Relaxed structures: PtGa2 on Ga2AsP(001)

The contact is strained to fit the semiconductor's face, in one or more orientations, and the learned potential PET-MAD chose the terminations. DFT then relaxed each cell, with the semiconductor's middle held.

A periodic cell with two interfaces (As20Ga68P20Pt20), relaxed in r2SCAN:
128
Lattice="7.8608 0 0 0 7.8615 0 -0.0022 -0.0026 40.9489" pbc="T T T"
As 0 1.965 1.39
As 3.93 1.965 1.39
As 0 5.896 1.39
As 3.93 5.896 1.39
Ga 1.965 1.965 2.83
Ga 5.896 1.965 2.83
Ga 1.965 5.896 2.83
Ga 5.896 5.896 2.83
P 1.965 0 4.172
P 5.896 0 4.172
P 1.965 3.931 4.172
P 5.896 3.931 4.172
Ga 0 0 5.513
Ga 3.93 0 5.513
Ga 0 3.931 5.513
Ga 3.93 3.931 5.513
As 3.929 1.965 6.965
As 7.859 1.965 6.965
As 3.929 5.896 6.965
As 7.859 5.896 6.964
Ga 1.963 1.966 8.416
Ga 5.894 1.966 8.416
Ga 1.963 5.896 8.416
Ga 5.894 5.896 8.416
P 1.963 0 9.767
P 5.892 0 9.767
P 1.963 3.931 9.767
P 5.892 3.931 9.767
Ga 3.927 0.001 11.119
Ga 7.858 0.001 11.118
Ga 3.927 3.932 11.119
Ga 7.858 3.932 11.118
As 3.925 1.966 12.561
As 7.855 1.966 12.561
As 3.925 5.897 12.561
As 7.855 5.897 12.561
Pt 1.959 1.959 14.068
Pt 5.89 1.959 14.068
Pt 1.959 5.89 14.068
Pt 5.89 5.89 14.068
Ga 3.924 1.956 15.618
Ga 7.855 1.956 15.618
Ga 3.924 5.887 15.618
Ga 7.855 5.887 15.618
Ga 1.958 3.924 15.673
Ga 5.888 3.924 15.673
Ga 1.958 7.855 15.673
Ga 5.888 7.855 15.673
Pt 3.922 3.922 17.287
Pt 7.853 3.922 17.287
Pt 3.922 7.852 17.287
Pt 7.853 7.852 17.288
Ga 1.957 3.923 18.903
Ga 5.887 3.923 18.903
Ga 1.957 7.853 18.903
Ga 5.887 7.853 18.903
Ga 3.921 1.956 18.958
Ga 7.851 1.956 18.958
Ga 3.921 5.887 18.958
Ga 7.851 5.887 18.958
Pt 1.955 1.957 20.593
Pt 5.885 1.957 20.593
Pt 1.955 5.888 20.593
Pt 5.885 5.888 20.593
Ga 1.954 3.923 22.244
Ga 5.884 3.923 22.244
Ga 1.954 7.853 22.244
Ga 5.884 7.853 22.244
Ga 3.92 1.958 22.268
Ga 7.85 1.958 22.268
Ga 3.92 5.889 22.268
Ga 7.85 5.889 22.268
Pt 3.919 3.924 23.899
Pt 7.85 3.924 23.899
Pt 3.919 7.855 23.899
Pt 7.85 7.855 23.899
Ga 3.922 1.959 25.52
Ga 7.853 1.959 25.52
Ga 1.955 3.925 25.539
Ga 5.885 3.925 25.539
Ga 3.922 5.89 25.52
Ga 7.853 5.89 25.52
Ga 1.955 7.856 25.539
Ga 5.885 7.856 25.539
Pt 1.957 1.959 27.136
Pt 5.888 1.959 27.136
Pt 1.958 5.89 27.136
Pt 5.888 5.89 27.136
P 1.963 3.925 28.402
P 5.893 3.925 28.402
P 1.963 7.856 28.402
P 5.893 7.856 28.402
Ga -0.002 3.925 29.733
Ga 3.929 3.925 29.733
Ga -0.002 7.856 29.733
Ga 3.929 7.856 29.733
As -0.002 1.96 31.185
As 3.928 1.96 31.185
As -0.002 5.891 31.185
As 3.928 5.891 31.185
Ga 1.963 1.961 32.634
Ga 5.893 1.961 32.634
Ga 1.963 5.892 32.633
Ga 5.893 5.892 32.633
P 1.963 3.928 33.985
P 5.893 3.928 33.985
P 1.963 7.857 33.985
P 5.893 7.857 33.985
Ga -0.002 -0.003 35.339
Ga 3.928 -0.003 35.339
Ga -0.002 3.928 35.339
Ga 3.928 3.928 35.339
As -0.002 1.963 36.778
As 3.928 1.963 36.778
As -0.002 5.894 36.778
As 3.928 5.894 36.778
Ga 1.963 1.963 38.218
Ga 5.893 1.963 38.218
Ga 1.963 5.894 38.218
Ga 5.893 5.894 38.218
P 1.963 -0.003 39.559
P 5.893 -0.003 39.559
P 1.963 3.928 39.559
P 5.893 3.928 39.559
Ga -0.002 -0.003 40.9
Ga 3.928 -0.003 40.9
Ga -0.002 3.928 40.9
Ga 3.928 3.928 40.9

A periodic cell with two interfaces (As29Ga102P30Pt24), relaxed in r2SCAN:
185
Lattice="0 7.8615 0 -11.7912 0 0 5.2797 3.8266 39.7953" pbc="T T T"
As -7.861 1.965 1.39
As -3.93 1.965 1.39
As 0 1.965 1.39
As -7.861 5.896 1.39
As -3.93 5.896 1.39
As 0 5.896 1.39
Ga -9.826 1.965 2.83
Ga -5.896 1.965 2.83
Ga -1.965 1.965 2.83
Ga -9.826 5.896 2.83
Ga -5.896 5.896 2.83
Ga -1.965 5.896 2.83
P -9.826 3.931 4.172
P -5.896 3.931 4.172
P -1.965 3.931 4.172
P -9.826 7.862 4.172
P -5.896 7.862 4.172
P -1.965 7.862 4.172
Ga -7.861 3.931 5.513
Ga -3.93 3.931 5.513
Ga 0 3.931 5.513
Ga -7.861 7.862 5.513
Ga -3.93 7.862 5.513
Ga 0 7.861 5.513
As -7.919 1.968 6.934
As -3.913 1.965 6.914
As -3.924 5.895 6.92
As -0.007 1.968 6.972
As -7.848 5.895 6.99
As 0.012 5.897 6.971
Ga -5.916 1.95 8.269
Ga -9.849 2.005 8.443
Ga -1.982 1.959 8.404
Ga -9.824 5.931 8.445
Ga -5.838 5.873 8.407
Ga -1.986 5.887 8.374
P -5.839 3.832 9.649
P -5.798 7.913 9.644
P -2.069 3.939 9.727
P -2.001 7.834 9.707
P -9.884 3.974 9.838
P -9.792 7.913 9.827
Ga -7.795 3.897 10.966
Ga -0.048 7.88 11.041
Ga -7.704 7.98 11.011
Ga -0.158 4.006 11.099
Ga -3.966 3.539 11.208
Ga -3.92 8.023 11.18
As -4.648 5.783 12.254
As -7.161 5.911 12.406
As -7.38 2.063 12.534
As -0.696 1.998 12.568
As -0.329 6.024 12.632
Pt -3.27 1.776 12.995
Ga -5.21 3.158 13.943
Ga -2.094 7.485 14.144
Pt 1.636 5.884 14.222
Pt -9.165 1.968 14.28
Ga 0.646 3.559 14.32
Ga -8.193 4.304 14.316
Ga -4.756 8.102 14.347
Ga 0.704 8.232 14.275
Ga -8.171 7.495 14.353
Ga -2.447 3.634 14.54
Pt -3.888 5.699 14.598
Pt -6.451 3.879 16.12
Pt -6.478 7.759 16.223
Pt -0.68 7.781 16.345
Pt -0.736 3.768 16.43
Ga -2.289 1.782 16.498
Ga -7.998 1.906 16.505
Ga 0.999 1.879 16.506
Ga -8.139 5.818 16.488
Ga -4.954 1.907 16.572
Ga -2.283 5.802 16.552
Ga 0.821 5.765 16.608
Ga -4.975 5.802 16.773
Ga -7.826 3.872 18.485
Ga -7.869 7.745 18.533
Pt 2.379 1.883 18.65
Ga -5.126 3.83 18.587
Ga -5.17 7.771 18.602
Ga 0.738 7.788 18.648
Pt -3.555 1.847 18.727
Ga -1.976 3.844 18.734
Ga 0.711 3.81 18.67
Pt 2.313 5.787 18.682
Ga -1.921 7.752 18.684
Pt -3.527 5.824 18.864
Pt -6.522 3.87 20.712
Pt -6.53 7.721 20.756
Ga -8.064 9.73 20.802
Ga -4.981 9.729 20.827
Pt -0.598 3.823 20.886
Ga -8.141 5.79 20.879
Pt -0.58 7.766 20.865
Ga 1.032 9.727 20.923
Ga -4.904 5.798 20.965
Ga 1.013 5.792 20.98
Ga -2.212 9.715 20.956
Ga -2.2 5.802 21.07
Ga -7.777 3.838 23.029
Ga -1.999 3.844 23.043
Ga 0.778 3.842 23.041
Ga -1.983 7.742 23.036
Ga 0.791 7.739 23.032
Ga -5.235 3.825 23.061
Ga -7.795 7.744 23.067
Ga -5.246 7.756 23.086
Pt -3.72 9.718 23.062
Pt 2.508 9.727 23.085
Pt 2.487 5.783 23.243
Pt -3.727 5.794 23.268
Pt -6.512 5.785 24.234
Pt -6.514 9.725 24.182
Ga 0.823 5.792 25.135
Ga -2.233 9.718 25.073
Ga 1.008 9.719 25.072
Pt -0.613 3.755 25.235
Ga -2.07 5.794 25.177
Pt -0.605 7.828 25.227
Ga -4.649 5.79 25.871
Ga 3.423 5.787 25.859
Ga -8.3 9.718 25.851
Ga -4.735 9.719 25.856
P -4.544 3.811 27.215
P 3.312 3.811 27.211
P -4.543 7.767 27.217
P 3.31 7.764 27.211
P -0.619 3.03 27.47
P -0.615 8.544 27.467
Ga -2.621 3.718 28.637
Ga 1.388 3.716 28.632
Ga -6.513 3.821 28.567
Ga -6.514 7.758 28.567
Ga -2.619 7.862 28.635
Ga 1.389 7.861 28.634
As -6.512 5.79 30.013
As -2.546 5.79 29.959
As 1.314 5.788 29.956
As -6.514 9.721 30.036
As -2.653 9.72 30.188
As 1.423 9.72 30.186
Ga -4.532 5.791 31.439
Ga 3.299 5.79 31.439
Ga -0.615 5.79 31.46
Ga -0.616 9.722 31.527
Ga -4.614 9.721 31.562
Ga 3.381 9.721 31.564
P -0.616 3.84 32.838
P -4.553 3.85 32.842
P 3.321 3.851 32.842
P -4.553 7.731 32.842
P -0.616 7.742 32.837
P 3.321 7.731 32.843
Ga -6.511 3.827 34.186
Ga -2.581 3.827 34.186
Ga 1.349 3.827 34.186
Ga -6.511 7.757 34.186
Ga -2.581 7.757 34.186
Ga 1.349 7.757 34.186
As -6.511 5.792 35.624
As -2.581 5.792 35.624
As 1.349 5.792 35.624
As -6.511 9.723 35.624
As -2.581 9.723 35.624
As 1.349 9.723 35.624
Ga -4.546 5.792 37.064
Ga -0.616 5.792 37.064
Ga 3.314 5.792 37.064
Ga -4.546 9.723 37.064
Ga -0.616 9.723 37.064
Ga 3.314 9.723 37.064
P -4.546 3.827 38.406
P -0.616 3.827 38.406
P 3.314 3.827 38.406
P -4.546 7.757 38.406
P -0.616 7.757 38.406
P 3.314 7.757 38.406
Ga -6.511 3.827 39.747
Ga -2.581 3.827 39.747
Ga 1.349 3.827 39.747
Ga -6.511 7.757 39.747
Ga -2.581 7.757 39.747
Ga 1.349 7.757 39.747

A periodic cell with two interfaces (As20Ga75P20Pt20), relaxed in r2SCAN:
135
Lattice="-7.8608 3.9307 0 -3.9304 -7.8615 0 -3.7044 0.2633 35.0715" pbc="T T T"
As -7.861 -5.896 1.39
As -3.93 -5.896 1.39
As -7.861 -1.965 1.39
As -3.93 -1.965 1.39
As -7.861 1.965 1.39
Ga -5.896 -5.896 2.83
Ga -9.826 -1.965 2.83
Ga -5.896 -1.965 2.83
Ga -1.965 -1.965 2.83
Ga -5.896 1.965 2.83
P -9.826 -3.931 4.172
P -5.896 -3.931 4.172
P -9.826 0 4.172
P -5.896 0 4.172
P -1.965 0 4.172
Ga -11.791 -3.931 5.513
Ga -7.861 -3.931 5.513
Ga -3.93 -3.931 5.513
Ga -7.861 0 5.513
Ga -3.93 0 5.513
As -7.873 -1.979 6.937
As -7.804 1.973 6.95
As -7.882 -5.876 6.95
As -3.977 -5.885 6.966
As -3.919 -1.986 6.953
Ga -9.767 1.918 8.343
Ga -5.962 -5.743 8.424
Ga -9.857 -2.055 8.366
Ga -5.903 -2.08 8.37
Ga -5.867 2.049 8.454
P -5.906 -0.036 9.612
P -1.97 0.032 9.586
P -9.787 -0.069 9.703
P -9.716 -3.899 9.897
P -6.049 -3.854 9.925
Ga -3.9 -0.443 10.821
Ga -11.823 -3.562 10.874
Ga -7.875 -0.888 10.865
Ga -3.931 -4.001 10.983
Pt -7.97 -3.404 11.561
Pt -2.447 -2.071 12.072
Pt -5.987 0.322 12.1
Pt -4.35 -5.866 12.645
Ga -8.765 -5.516 13.067
Ga -9.843 -2.786 13.175
Ga -8.083 1.115 13.241
Ga -6.271 -4.328 13.283
Ga -7.108 -1.667 13.366
Ga -9.007 3.635 13.357
Ga -4.074 -0.631 13.45
Ga -3.404 -3.723 13.593
Pt -6.634 -6.526 14.579
Pt -10.731 -4.831 14.641
Pt -9.209 -0.774 14.704
Pt -5.192 -2.442 14.915
Ga -8.73 -5.69 15.959
Ga -7.99 1.195 15.996
Ga -5.981 -4.601 16.147
Ga -12.699 -3.737 16.076
Ga -10.008 -2.794 16.055
Ga -7.282 -1.647 16.113
Ga -3.765 -0.563 16.064
Ga -11.023 0.313 16.193
Pt -5.886 0.197 17.277
Pt -7.993 -3.677 17.52
Pt -9.852 2.214 17.481
Pt -11.953 -1.745 17.556
Ga -7.926 1.048 18.71
Ga -8.87 -5.77 18.811
Ga -10.061 -2.931 18.813
Ga -6.858 -1.699 18.825
Ga -3.977 -0.679 18.848
Ga -12.851 -3.762 18.929
Ga -10.969 0.31 18.865
Ga -5.951 -4.546 18.992
Pt -9.007 -0.994 20.056
Pt -10.858 -4.924 20.197
Pt -6.873 -6.562 20.283
Pt -4.998 -2.514 20.363
Ga -7.794 0.855 21.327
Ga -10.89 0.082 21.475
Ga -9.907 -2.879 21.562
Ga -3.408 -0.914 21.587
Ga -8.85 -5.612 21.735
Ga -12.721 -3.833 21.71
Ga -7.187 -2.094 21.675
Ga -6.052 -4.628 21.877
Pt -5.682 -0.143 22.286
Pt -9.48 1.743 22.841
Pt -11.875 -1.782 22.858
Pt -8.188 -3.769 23.326
Ga -7.554 0.266 23.946
Ga -10.651 -3.652 24.1
Ga -4.073 0.22 24.073
Ga -11.074 0.276 24.122
As -7.696 -1.865 25.13
As -7.662 -5.505 25.152
As -7.58 2.273 25.341
As -11.525 -1.721 25.489
As -3.732 -1.721 25.467
Ga -5.765 -5.603 26.73
Ga -5.81 -1.761 26.745
Ga -9.52 -5.66 26.78
Ga -9.467 -1.7 26.804
Ga -9.56 2.289 26.815
P -9.584 -3.679 28.129
P -5.693 -3.682 28.122
P -13.539 -3.618 28.121
P -5.678 0.228 28.098
P -9.573 0.283 28.119
Ga -11.565 -3.667 29.462
Ga -7.635 -3.667 29.462
Ga -11.565 0.263 29.462
Ga -7.635 0.263 29.462
Ga -3.704 0.263 29.462
As -7.635 -5.633 30.901
As -11.565 -1.702 30.901
As -7.635 -1.702 30.901
As -11.565 2.229 30.901
As -7.635 2.229 30.901
Ga -9.6 -5.633 32.34
Ga -13.53 -1.702 32.34
Ga -9.6 -1.702 32.34
Ga -5.67 -1.702 32.34
Ga -9.6 2.229 32.34
P -13.53 -3.667 33.682
P -9.6 -3.667 33.682
P -5.67 -3.667 33.682
P -9.6 0.263 33.682
P -5.67 0.263 33.682
Ga -11.565 -3.667 35.023
Ga -7.635 -3.667 35.023
Ga -11.565 0.263 35.023
Ga -7.635 0.263 35.023
Ga -3.704 0.263 35.023

A periodic cell with two interfaces (As30Ga108P28Pt24), relaxed in r2SCAN:
190
Lattice="3.9304 3.9307 0 -11.7912 11.7922 0 -6.0232 2.9159 40.8962" pbc="T T T"
As 0 1.965 1.39
As -3.93 5.896 1.39
As 0 5.896 1.39
As -7.861 9.827 1.39
As -3.93 9.827 1.39
As -7.861 13.758 1.39
Ga -1.965 1.965 2.83
Ga -5.896 5.896 2.83
Ga -1.965 5.896 2.83
Ga -9.826 9.827 2.83
Ga -5.896 9.827 2.83
Ga -9.826 13.758 2.83
P -1.965 3.931 4.172
P 1.965 3.931 4.172
P -5.896 7.862 4.172
P -1.965 7.862 4.172
P -9.826 11.792 4.172
P -5.896 11.792 4.172
Ga -3.93 3.931 5.513
Ga 0 3.931 5.513
Ga -7.861 7.861 5.513
Ga -3.93 7.861 5.513
Ga -11.791 11.792 5.513
Ga -7.861 11.792 5.513
As -3.937 5.895 6.938
As 0.004 5.895 6.934
As -3.946 9.83 6.938
As 0.02 1.957 6.955
As -7.883 9.835 6.957
As -7.857 13.756 6.965
Ga -1.961 1.944 8.363
Ga -5.911 5.901 8.359
Ga -1.964 5.886 8.355
Ga -9.834 9.857 8.432
Ga -5.911 9.85 8.376
Ga -9.813 13.724 8.423
P -1.957 3.914 9.681
P -5.919 7.875 9.689
P -1.981 7.857 9.674
P -5.883 11.8 9.745
P -9.844 15.716 9.72
P -9.824 11.792 9.828
Ga -3.93 3.913 10.975
Ga -3.957 7.871 10.995
Ga -0.014 3.912 11.053
Ga -7.848 7.869 11.077
Ga -11.867 11.827 11.124
Ga -7.796 11.782 11.151
As -3.963 5.884 12.403
As -0.059 5.908 12.432
As -3.875 9.798 12.472
As -7.836 9.787 12.628
As -11.808 13.796 12.607
As -7.87 13.786 12.579
Ga -2.059 6.098 13.84
Ga -5.83 5.505 13.886
Ga -9.848 10.595 13.949
Ga -2.075 1.972 13.952
Ga -5.777 9.811 13.987
Ga -9.819 13.08 14.009
Ga -3.37 3.733 15.729
Pt -1.988 7.762 15.728
Ga -7.553 11.281 15.818
Pt -7.768 13.815 15.778
Ga -4.561 7.99 15.955
Ga -9.27 9.059 16.019
Ga -1.194 5.283 16.113
Ga -11.942 12.403 16.123
Ga -10.214 14.448 16.247
Pt 1.335 5.179 16.257
Ga -6.526 6.306 16.273
Pt -5.14 10.496 16.277
Ga -2.938 6.708 17.871
Ga -8.644 12.65 17.923
Ga -4.916 4.64 18.011
Pt -8.191 10.141 17.995
Pt -2.377 4.222 18.052
Ga -10.725 10.761 18.063
Ga -7.893 7.614 18.335
Ga -11.62 15.781 18.275
Pt -11.039 13.294 18.449
Pt -5.386 7.123 18.467
Ga -5.786 9.588 18.53
Ga -13.521 13.651 18.555
Ga -9.396 9.189 20.035
Ga -3.579 3.336 20.135
Pt -2.151 7.612 20.135
Pt -7.914 13.619 20.141
Ga -1.482 5.128 20.325
Ga -7.432 11.083 20.276
Ga -12.189 12.19 20.498
Ga -6.413 6.176 20.571
Ga -4.559 8.197 20.642
Pt -10.768 16.658 20.631
Pt -4.938 10.737 20.697
Ga -10.326 14.188 20.718
Ga -8.854 12.313 22.199
Ga -3.024 6.495 22.307
Pt -8.473 9.826 22.28
Pt -2.57 4.005 22.373
Ga -5.102 4.535 22.465
Ga -11.03 10.433 22.519
Ga -5.924 9.537 22.748
Ga -11.841 15.446 22.655
Pt -5.419 7.048 22.827
Pt -11.186 12.94 22.832
Ga -13.68 13.369 22.846
Ga -7.909 7.458 22.932
Ga -9.807 8.934 24.327
Ga -3.785 3.178 24.483
Pt -8.37 13.101 24.539
Pt -2.373 7.479 24.576
Ga -7.624 10.619 24.604
Ga -1.749 5.029 24.659
Ga -6.6 6.058 24.825
Ga -12.426 11.715 24.768
Pt -11.025 16.435 24.869
Ga -4.762 8.076 25.1
Ga -10.741 14.001 25.134
Pt -5.075 10.642 25.244
Ga -9.641 11.675 26.21
Ga -13.775 13.85 26.523
Pt -8.822 9.317 26.572
Pt -3.014 4.311 26.683
Ga -5.511 4.501 26.851
Ga -6.353 9.374 26.983
Pt -11.694 12.726 27.065
Ga -7.412 13 27.108
Pt -5.941 6.952 27.154
Ga -12.244 16.445 27.181
Ga -3.457 6.676 27.349
Ga -8.381 7.122 27.787
P -8.172 10.908 28.324
P -3.841 2.772 28.383
P -11.92 10.876 28.497
P -11.876 14.562 28.54
Ga -2.007 6.886 29.512
Ga -6.116 6.847 29.596
Ga -6.097 10.744 29.634
Ga -10.013 10.814 29.836
Ga -9.903 14.67 29.825
Ga -13.795 14.638 29.882
As -6.048 4.882 31.047
As -2.115 4.948 31.092
As -9.96 8.763 31.143
As -6.058 8.784 31.094
As -13.901 12.693 31.28
As -9.942 12.737 31.281
Ga -4.082 4.904 32.544
Ga -7.996 8.778 32.588
Ga -4.073 8.799 32.55
Ga -7.954 12.719 32.642
Ga -11.978 16.697 32.617
Ga -11.922 12.736 32.675
P -7.988 6.82 33.927
P -4.066 6.85 33.919
P -7.984 10.743 33.948
P -15.858 14.74 33.93
P -11.91 10.759 33.973
P -11.935 14.725 33.962
Ga -6.023 6.847 35.287
Ga -2.093 6.847 35.287
Ga -9.954 10.777 35.287
Ga -6.023 10.777 35.287
Ga -13.884 14.708 35.287
Ga -9.954 14.708 35.287
As -6.023 4.881 36.725
As -9.954 8.812 36.725
As -6.023 8.812 36.725
As -13.884 12.743 36.725
As -9.954 12.743 36.725
As -13.884 16.673 36.725
Ga -4.058 4.881 38.165
Ga -7.988 8.812 38.165
Ga -4.058 8.812 38.165
Ga -11.919 12.743 38.165
Ga -7.988 12.743 38.165
Ga -11.919 16.673 38.165
P -7.988 6.847 39.507
P -4.058 6.847 39.507
P -11.919 10.777 39.507
P -7.988 10.777 39.507
P -15.849 14.708 39.507
P -11.919 14.708 39.507
Ga -6.023 6.847 40.848
Ga -2.093 6.847 40.848
Ga -9.954 10.777 40.848
Ga -6.023 10.777 40.848
Ga -13.884 14.708 40.848
Ga -9.954 14.708 40.848
